Crystal record: K2AlGaSe4 (P1)

K2AlGaSe4 was modelled from KGaSe2 (C2/c; itself a constructed crystal) by replacing 50% of the Ga by Al in an ordered pattern, then rearranging the Al and Ga atoms into a pattern of space group P1.

VASP relaxed the cell in HSE06, with PBE PAW potentials (Al, K_sv, Ga_d, Se), a 450 eV cutoff, Gaussian smearing of 0.02 eV, 25% exact exchange screened at 0.2 1/Å, and energies, forces and stresses corrected to twice the k-points along each axis by r2SCAN's change. A copy was also relaxed with r2SCAN (VASP).

Computing times, on virtual CPUs of a shared Intel Xeon server
Method | k-points | One run
HSE06 (VASP) | 2×2×2 | 14 min on 16 CPUs
r2SCAN (VASP) | 3×3×2 | 5.4 min on 6 CPUs
mBJ (VASP) | 3×3×2 | 9 min on 4 CPUs
r2SCAN-L (VASP) | 3×3×2 | 9.3 min on 4 CPUs
HSE12s (VASP) | 2×2×1 | 3.8 min on 16 CPUs
One run is the wall time to compute the 24-atom cell from scratch, at fixed geometry with those k-points, plus any analysis of its bands, orbitals and charges, which differs between methods. Semilocal runs correct the energies, forces and stresses of HSE06 (VASP) for a coarse k-mesh, and a single run's time leaves them out.

The HSE06 k-mesh is coarse, which can put its gap about 0.05 eV off.

The crystal is triclinic (P1). Its primitive cell in POSCAR format:
K2AlGaSe4
1.0
1.0175 -5.5087 5.3451
1.016 5.5073 5.3441
-11.6681 0.0011 5.2512
K Al Ga Se
6 3 3 12
Direct
0.6191 0.8829 0.7507
0.9517 0.2158 0.0828
0.2841 0.5466 0.4157
0.0495 0.7855 0.9178
0.3812 0.1159 0.2495
0.7157 0.4521 0.5836
0.2441 0.2576 0.7504
0.5783 0.5897 0.0837
0.7549 0.7419 0.2491
0.9097 0.9204 0.4157
0.4223 0.4126 0.917
0.0904 0.0781 0.5839
0.3895 0.1637 0.5903
0.7222 0.4965 0.9231
0.053 0.8241 0.2537
0.2799 0.5082 0.0794
0.6103 0.8354 0.4095
0.9464 0.1745 0.7457
0.338 0.1131 0.9108
0.6722 0.4446 0.2439
0.0072 0.7777 0.5774
0.3255 0.556 0.7554
0.6614 0.8867 0.0889
0.9932 0.2206 0.4221

Band gap (eV): HSE06 gives 3.54, r2SCAN gives 3.04
Formation energy (eV/atom): HSE06 gives −1.176, r2SCAN gives −1.211
Volume per atom (Å³): HSE06 gives 31.07, r2SCAN gives 30.23

In HSE06 the gap is nearly direct in this ordered cell; the conduction edge is mainly Se s and Ga s.

At 0 K, the machine-learned potential PET-OMAD-S finds no imaginary vibration at the zone centre.